Relaxed crystal structures

SrCdAsH (P4/nmm), relaxed in r2SCAN:
{"group": "P4/nmm", "origin": 2, "cell": {"a": 4.313, "c": 8.968}, "sites": [["Sr", "2c", 0.25, 0.25, 0.3571], ["Cd", "2a", 0.75, 0.25, 0], ["As", "2c", 0.25, 0.25, 0.8049], ["H", "2b", 0.75, 0.25, 0.5]]}

CsSrHTe (P-6m2), relaxed in r2SCAN:
{"group": "P-6m2", "cell": {"a": 5.609, "c": 5.109}, "sites": [["Cs", "1a", 0, 0, 0], ["Sr", "1d", "1/3", "2/3", 0.5], ["H", "1c", "1/3", "2/3", 0], ["Te", "1f", "2/3", "1/3", 0.5]]}

SrInPbH (P3m1), relaxed in r2SCAN:
{"group": "P3m1", "cell": {"a": 4.744, "c": 5.249}, "sites": [["Sr", "1a", 0, 0, 0], ["Pb", "1b", "1/3", "2/3", 0.4107], ["In", "1c", "2/3", "1/3", 0.5852], ["H", "1c", "2/3", "1/3", 0.9502]]}

SrInPbH (P63mc), relaxed in r2SCAN:
{"group": "P6_3mc", "cell": {"a": 4.776, "c": 10.901}, "sites": [["Sr", "2b", "1/3", "2/3", 0], ["Pb", "2b", "1/3", "2/3", 0.6786], ["In", "2a", 0, 0, 0.2666], ["H", "2a", 0, 0, 0.4398]]}

SrHgBiH (P3m1), relaxed in r2SCAN:
{"group": "P3m1", "cell": {"a": 4.736, "c": 5.198}, "sites": [["Sr", "1a", 0, 0, 0], ["Bi", "1b", "1/3", "2/3", 0.4291], ["Hg", "1c", "2/3", "1/3", 0.6168], ["H", "1c", "2/3", "1/3", 0.9743]]}

SrCdBiH (P-3m1), relaxed in r2SCAN:
{"group": "P-3m1", "cell": {"a": 4.722, "c": 10.577}, "sites": [["Sr", "1a", 0, 0, 0], ["Sr", "1b", 0, 0, 0.5], ["Bi", "2d", "1/3", "2/3", 0.1962], ["Cd", "2d", "2/3", "1/3", 0.2853], ["H", "2d", "2/3", "1/3", 0.4616]]}

SrMgBiH (P-3m1), relaxed in PBEsol:
{"group": "P-3m1", "cell": {"a": 4.662, "c": 10.501}, "sites": [["Sr", "1a", 0, 0, 0], ["Sr", "1b", 0, 0, 0.5], ["Bi", "2d", "1/3", "2/3", 0.1982], ["Mg", "2d", "2/3", "1/3", 0.2763], ["H", "2d", "2/3", "1/3", 0.4551]]}

SrCdBiH (R-3m), relaxed in r2SCAN:
{"group": "R-3m", "cell": {"a": 4.677, "c": 33.381}, "sites": [["Sr", "3a", 0, 0, 0], ["Sr", "3b", 0, 0, 0.5], ["Bi", "6c", 0, 0, 0.2656], ["Cd", "6c", 0, 0, 0.0998], ["H", "6c", 0, 0, 0.1552]]}

SrCdBiH (R-3m), relaxed in PBEsol:
{"group": "R-3m", "cell": {"a": 4.635, "c": 32.66}, "sites": [["Sr", "3a", 0, 0, 0], ["Sr", "3b", 0, 0, 0.5], ["Bi", "6c", 0, 0, 0.2652], ["Cd", "6c", 0, 0, 0.1011], ["H", "6c", 0, 0, 0.1573]]}

SrMgBiH (R-3m), relaxed in PBEsol:
{"group": "R-3m", "cell": {"a": 4.69, "c": 32.647}, "sites": [["Sr", "3a", 0, 0, 0], ["Sr", "3b", 0, 0, 0.5], ["Bi", "6c", 0, 0, 0.3959], ["Mg", "6c", 0, 0, 0.2427], ["H", "6c", 0, 0, 0.1839]]}

SrHgSbH (P-3m1), relaxed in PBEsol:
{"group": "P-3m1", "cell": {"a": 4.605, "c": 10.047}, "sites": [["Sr", "1a", 0, 0, 0], ["Sr", "1b", 0, 0, 0.5], ["Sb", "2d", "1/3", "2/3", 0.199], ["Hg", "2d", "2/3", "1/3", 0.2881], ["H", "2d", "2/3", "1/3", 0.4712]]}

SrMgBiH (P3m1), relaxed in PBEsol:
{"group": "P3m1", "cell": {"a": 4.727, "c": 4.876}, "sites": [["Sr", "1a", 0, 0, 0], ["Bi", "1b", "1/3", "2/3", 0.4441], ["Mg", "1c", "2/3", "1/3", 0.5618], ["H", "1c", "2/3", "1/3", 0.9564]]}

SrMgBiH (P-3m1), relaxed in r2SCAN:
{"group": "P-3m1", "cell": {"a": 4.687, "c": 10.74}, "sites": [["Sr", "1a", 0, 0, 0], ["Sr", "1b", 0, 0, 0.5], ["Bi", "2d", "1/3", "2/3", 0.199], ["Mg", "2d", "2/3", "1/3", 0.2739], ["H", "2d", "2/3", "1/3", 0.448]]}
